Relaxed structures from a DFT study of CHCCCHCHC adsorbed on Ir(211)

They can include metastable forms and reference structures, such as a clean host or a free molecule. Learned potentials proposed many of the starting structures, and made any amorphous part.

A slab (C6H3Ir72), relaxed in rev-vdW-DF2 with the first 36 atoms held:
81
Lattice="10.5678 0 0 -2.1136 10.3543 0 0 0 25" pbc="T T F"
Ir 9.511 0.863 6
Ir 7.397 2.589 6
Ir 5.284 4.314 6
Ir 3.17 6.04 6
Ir 1.057 7.766 6
Ir -1.057 9.492 6
Ir 3.523 0 6.788
Ir 1.409 1.726 6.788
Ir -0.705 3.451 6.788
Ir 7.75 5.177 6.788
Ir 5.636 6.903 6.788
Ir 3.523 8.629 6.788
Ir 5.988 0.863 7.575
Ir 3.875 2.589 7.575
Ir 1.761 4.314 7.575
Ir -0.352 6.04 7.575
Ir 8.102 7.766 7.575
Ir 5.988 9.492 7.575
Ir 0 0 8.363
Ir 8.454 1.726 8.363
Ir 6.341 3.451 8.363
Ir 4.227 5.177 8.363
Ir 2.114 6.903 8.363
Ir 0 8.629 8.363
Ir 2.466 0.863 9.151
Ir 0.352 2.589 9.151
Ir 8.806 4.314 9.151
Ir 6.693 6.04 9.151
Ir 4.579 7.766 9.151
Ir 2.466 9.492 9.151
Ir 7.045 0 9.938
Ir 4.932 1.726 9.938
Ir 2.818 3.451 9.938
Ir 0.705 5.177 9.938
Ir -1.409 6.903 9.938
Ir 7.045 8.629 9.938
Ir 9.495 0.846 10.723
Ir 7.386 2.574 10.734
Ir 5.27 4.295 10.723
Ir 3.156 6.022 10.711
Ir 1.056 7.764 10.698
Ir -1.072 9.474 10.711
Ir 1.391 1.704 11.444
Ir 5.618 6.881 11.444
Ir 9.832 3.433 11.482
Ir 7.738 5.143 11.482
Ir 3.505 8.602 11.457
Ir 1.387 10.331 11.458
Ir 5.982 0.855 12.242
Ir 1.747 4.312 12.237
Ir -0.337 6.058 12.239
Ir 8.102 7.752 12.237
Ir 3.898 2.589 12.259
Ir 5.984 9.514 12.259
Ir 10.547 0.006 13.123
Ir 4.237 5.158 13.123
Ir 2.113 6.899 13.138
Ir -0.004 8.627 13.138
Ir 8.447 1.739 13.286
Ir 6.356 3.446 13.286
Ir 2.419 0.83 13.78
Ir 0.394 2.533 13.775
Ir 6.63 6.07 13.775
Ir 4.557 7.713 13.78
Ir 2.42 9.435 13.762
Ir 8.857 4.376 13.937
Ir 4.797 1.612 14.543
Ir 2.768 3.365 14.489
Ir 6.97 8.562 14.489
Ir 4.847 10.2 14.544
Ir 0.83 5.139 14.565
Ir 9.096 7.017 14.565
C 7.318 2.489 14.983
C 8.136 3.49 15.545
C -0.833 5.45 15.605
C 6.515 1.507 15.669
H 6.493 1.484 16.768
C 8.463 3.89 16.847
C 9.34 4.964 16.884
H 8.064 3.399 17.738
H -0.85 5.425 17.798

A slab (C6H3Ir72), relaxed in rev-vdW-DF2 with the first 36 atoms held:
81
Lattice="10.5678 0 0 -2.1136 10.3543 0 0 0 25" pbc="T T F"
Ir 9.511 0.863 6
Ir 7.397 2.589 6
Ir 5.284 4.314 6
Ir 3.17 6.04 6
Ir 1.057 7.766 6
Ir -1.057 9.492 6
Ir 3.523 0 6.788
Ir 1.409 1.726 6.788
Ir -0.705 3.451 6.788
Ir 7.75 5.177 6.788
Ir 5.636 6.903 6.788
Ir 3.523 8.629 6.788
Ir 5.988 0.863 7.575
Ir 3.875 2.589 7.575
Ir 1.761 4.314 7.575
Ir -0.352 6.04 7.575
Ir 8.102 7.766 7.575
Ir 5.988 9.492 7.575
Ir 0 0 8.363
Ir 8.454 1.726 8.363
Ir 6.341 3.451 8.363
Ir 4.227 5.177 8.363
Ir 2.114 6.903 8.363
Ir 0 8.629 8.363
Ir 2.466 0.863 9.151
Ir 0.352 2.589 9.151
Ir 8.806 4.314 9.151
Ir 6.693 6.04 9.151
Ir 4.579 7.766 9.151
Ir 2.466 9.492 9.151
Ir 7.045 0 9.938
Ir 4.932 1.726 9.938
Ir 2.818 3.451 9.938
Ir 0.705 5.177 9.938
Ir -1.409 6.903 9.938
Ir 7.045 8.629 9.938
Ir 9.494 0.848 10.719
Ir 7.383 2.572 10.708
Ir 5.284 4.292 10.701
Ir 3.155 6.025 10.695
Ir 1.043 7.755 10.708
Ir -1.068 9.485 10.718
Ir 1.387 1.706 11.453
Ir 9.832 3.435 11.462
Ir 7.722 5.172 11.502
Ir 5.634 6.872 11.476
Ir 3.518 8.595 11.487
Ir 1.384 10.34 11.46
Ir 3.867 2.594 12.249
Ir 1.75 4.317 12.246
Ir 5.993 0.875 12.252
Ir -0.352 6.04 12.256
Ir 8.111 7.772 12.251
Ir 5.99 9.484 12.267
Ir 0.003 0.015 13.147
Ir 8.462 1.742 13.148
Ir 6.342 3.444 13.13
Ir 4.183 5.172 13.069
Ir 2.072 6.949 13.07
Ir -0.025 8.623 13.146
Ir 2.447 0.849 13.786
Ir 0.342 2.591 13.779
Ir 8.802 4.282 13.773
Ir 2.439 9.508 13.779
Ir 4.547 7.831 13.893
Ir 6.599 5.958 13.99
Ir 6.95 0.032 14.507
Ir 4.867 1.673 14.501
Ir 2.769 3.362 14.554
Ir 0.74 5.18 14.571
Ir -1.355 6.826 14.583
Ir 7.021 8.755 14.57
C 3.765 5.634 14.99
C 4.997 6.287 15.349
C 7.52 6.992 15.532
C 2.549 5.223 15.61
C 5.292 7.202 16.4
C 6.66 7.611 16.505
H 2.473 5.285 16.707
H 4.529 7.521 17.117
H 7.038 8.145 17.379

A slab (C6H3Ir72), relaxed in rev-vdW-DF2 with the first 36 atoms held:
81
Lattice="10.5678 0 0 -2.1136 10.3543 0 0 0 25" pbc="T T F"
Ir 9.511 0.863 6
Ir 7.397 2.589 6
Ir 5.284 4.314 6
Ir 3.17 6.04 6
Ir 1.057 7.766 6
Ir -1.057 9.492 6
Ir 3.523 0 6.788
Ir 1.409 1.726 6.788
Ir -0.705 3.451 6.788
Ir 7.75 5.177 6.788
Ir 5.636 6.903 6.788
Ir 3.523 8.629 6.788
Ir 5.988 0.863 7.575
Ir 3.875 2.589 7.575
Ir 1.761 4.314 7.575
Ir -0.352 6.04 7.575
Ir 8.102 7.766 7.575
Ir 5.988 9.492 7.575
Ir 0 0 8.363
Ir 8.454 1.726 8.363
Ir 6.341 3.451 8.363
Ir 4.227 5.177 8.363
Ir 2.114 6.903 8.363
Ir 0 8.629 8.363
Ir 2.466 0.863 9.151
Ir 0.352 2.589 9.151
Ir 8.806 4.314 9.151
Ir 6.693 6.04 9.151
Ir 4.579 7.766 9.151
Ir 2.466 9.492 9.151
Ir 7.045 0 9.938
Ir 4.932 1.726 9.938
Ir 2.818 3.451 9.938
Ir 0.705 5.177 9.938
Ir -1.409 6.903 9.938
Ir 7.045 8.629 9.938
Ir 9.496 0.845 10.711
Ir 7.382 2.571 10.723
Ir 5.272 4.3 10.734
Ir 3.157 6.021 10.723
Ir 1.043 7.748 10.711
Ir -1.058 9.49 10.698
Ir 9.845 3.429 11.444
Ir 3.505 8.607 11.444
Ir 1.387 1.703 11.458
Ir 7.718 5.159 11.482
Ir 5.625 6.869 11.482
Ir 1.391 10.328 11.458
Ir 3.868 2.58 12.242
Ir -0.366 6.037 12.237
Ir 8.117 7.784 12.239
Ir 5.989 9.477 12.237
Ir 5.984 0.885 12.258
Ir 1.785 4.315 12.259
Ir 10.564 -0.001 13.137
Ir 8.433 1.731 13.123
Ir 2.124 6.884 13.123
Ir -0.001 8.625 13.138
Ir 6.333 3.465 13.286
Ir 4.242 5.173 13.287
Ir 2.42 0.807 13.762
Ir 0.305 2.556 13.78
Ir 8.849 4.259 13.775
Ir 4.517 7.796 13.775
Ir 2.443 9.439 13.78
Ir 6.744 6.102 13.937
Ir 4.847 1.571 14.543
Ir 2.684 3.338 14.544
Ir 0.655 5.091 14.489
Ir 4.856 10.288 14.489
Ir -1.284 6.864 14.565
Ir 6.982 8.744 14.565
C 5.204 4.216 14.983
C 6.022 5.218 15.546
C 7.622 7.178 15.605
C 4.402 3.233 15.669
H 4.383 3.208 16.768
C 6.349 5.618 16.847
C 7.226 6.692 16.883
H 5.948 5.129 17.739
H 7.603 7.154 17.798

A slab (C6H3Ir72), relaxed in rev-vdW-DF2 with the first 36 atoms held:
81
Lattice="10.5678 0 0 -2.1136 10.3543 0 0 0 25" pbc="T T F"
Ir 9.511 0.863 6
Ir 7.397 2.589 6
Ir 5.284 4.314 6
Ir 3.17 6.04 6
Ir 1.057 7.766 6
Ir -1.057 9.492 6
Ir 3.523 0 6.788
Ir 1.409 1.726 6.788
Ir -0.705 3.451 6.788
Ir 7.75 5.177 6.788
Ir 5.636 6.903 6.788
Ir 3.523 8.629 6.788
Ir 5.988 0.863 7.575
Ir 3.875 2.589 7.575
Ir 1.761 4.314 7.575
Ir -0.352 6.04 7.575
Ir 8.102 7.766 7.575
Ir 5.988 9.492 7.575
Ir 0 0 8.363
Ir 8.454 1.726 8.363
Ir 6.341 3.451 8.363
Ir 4.227 5.177 8.363
Ir 2.114 6.903 8.363
Ir 0 8.629 8.363
Ir 2.466 0.863 9.151
Ir 0.352 2.589 9.151
Ir 8.806 4.314 9.151
Ir 6.693 6.04 9.151
Ir 4.579 7.766 9.151
Ir 2.466 9.492 9.151
Ir 7.045 0 9.938
Ir 4.932 1.726 9.938
Ir 2.818 3.451 9.938
Ir 0.705 5.177 9.938
Ir -1.409 6.903 9.938
Ir 7.045 8.629 9.938
Ir 9.496 0.847 10.708
Ir 7.398 2.566 10.702
Ir 5.269 4.299 10.695
Ir 3.156 6.03 10.708
Ir 1.045 7.759 10.718
Ir -1.074 9.476 10.719
Ir 1.378 1.709 11.462
Ir 9.835 3.446 11.502
Ir 7.747 5.146 11.476
Ir 5.63 6.87 11.485
Ir 3.497 8.615 11.459
Ir 1.386 10.334 11.454
Ir 5.981 0.868 12.249
Ir 3.864 2.591 12.246
Ir 1.762 4.314 12.256
Ir -0.343 6.046 12.251
Ir 8.103 7.757 12.267
Ir 5.993 9.503 12.252
Ir 0.007 0.017 13.148
Ir 8.456 1.719 13.131
Ir 6.297 3.446 13.07
Ir 4.185 5.223 13.07
Ir 2.089 6.898 13.145
Ir 0.003 8.643 13.149
Ir 2.455 0.865 13.779
Ir 0.349 2.556 13.773
Ir 4.553 7.782 13.778
Ir 2.447 9.477 13.786
Ir 6.66 6.104 13.888
Ir 8.713 4.234 13.99
Ir 6.95 8.658 14.506
Ir 4.867 10.302 14.501
Ir 4.882 1.637 14.553
Ir 2.855 3.454 14.571
Ir 0.761 5.1 14.583
Ir 9.132 7.027 14.573
C 5.881 3.914 14.99
C 7.114 4.566 15.351
C -0.93 5.264 15.531
C 4.666 3.496 15.609
C 7.416 5.464 16.415
C 8.782 5.872 16.515
H 4.591 3.556 16.706
H 6.656 5.779 17.136
H 9.165 6.406 17.386

A slab (C6H3Ir72), relaxed in rev-vdW-DF2 with the first 36 atoms held:
81
Lattice="10.5678 0 0 -2.1136 10.3543 0 0 0 25" pbc="T T F"
Ir 9.511 0.863 6
Ir 7.397 2.589 6
Ir 5.284 4.314 6
Ir 3.17 6.04 6
Ir 1.057 7.766 6
Ir -1.057 9.492 6
Ir 3.523 0 6.788
Ir 1.409 1.726 6.788
Ir -0.705 3.451 6.788
Ir 7.75 5.177 6.788
Ir 5.636 6.903 6.788
Ir 3.523 8.629 6.788
Ir 5.988 0.863 7.575
Ir 3.875 2.589 7.575
Ir 1.761 4.314 7.575
Ir -0.352 6.04 7.575
Ir 8.102 7.766 7.575
Ir 5.988 9.492 7.575
Ir 0 0 8.363
Ir 8.454 1.726 8.363
Ir 6.341 3.451 8.363
Ir 4.227 5.177 8.363
Ir 2.114 6.903 8.363
Ir 0 8.629 8.363
Ir 2.466 0.863 9.151
Ir 0.352 2.589 9.151
Ir 8.806 4.314 9.151
Ir 6.693 6.04 9.151
Ir 4.579 7.766 9.151
Ir 2.466 9.492 9.151
Ir 7.045 0 9.938
Ir 4.932 1.726 9.938
Ir 2.818 3.451 9.938
Ir 0.705 5.177 9.938
Ir -1.409 6.903 9.938
Ir 7.045 8.629 9.938
Ir 9.501 0.849 10.708
Ir 7.397 2.565 10.699
Ir 5.267 4.301 10.698
Ir 3.153 6.024 10.706
Ir 1.042 7.751 10.719
Ir -1.068 9.484 10.719
Ir 1.384 1.707 11.471
Ir 9.824 3.451 11.514
Ir 7.729 5.157 11.483
Ir 5.631 6.878 11.488
Ir 3.504 8.609 11.455
Ir 1.393 10.335 11.451
Ir 3.869 2.58 12.243
Ir 8.105 7.773 12.247
Ir 6.005 9.492 12.249
Ir 5.994 0.866 12.254
Ir 1.779 4.31 12.272
Ir -0.357 6.033 12.258
Ir 8.455 1.711 13.099
Ir 6.299 3.445 13.068
Ir 4.19 5.231 13.081
Ir 2.094 6.907 13.133
Ir 0.004 8.656 13.137
Ir 10.565 0.009 13.16
Ir 2.461 0.858 13.78
Ir 0.339 2.572 13.791
Ir 4.531 7.778 13.767
Ir 2.457 9.473 13.785
Ir 6.65 6.027 13.929
Ir 8.808 4.253 14.028
Ir 0.742 5.071 14.515
Ir -1.239 6.911 14.549
Ir 4.891 10.275 14.502
Ir 4.911 1.599 14.564
Ir 2.866 3.433 14.571
Ir 6.973 8.662 14.59
C 5.881 3.73 15.033
C 7.057 4.488 15.287
C 7.544 7.034 15.526
C 4.635 3.436 15.647
C 8.103 4.769 16.213
C 8.349 6.208 16.394
H 4.551 3.529 16.741
H 8.43 4.038 16.958
H 8.815 6.58 17.31
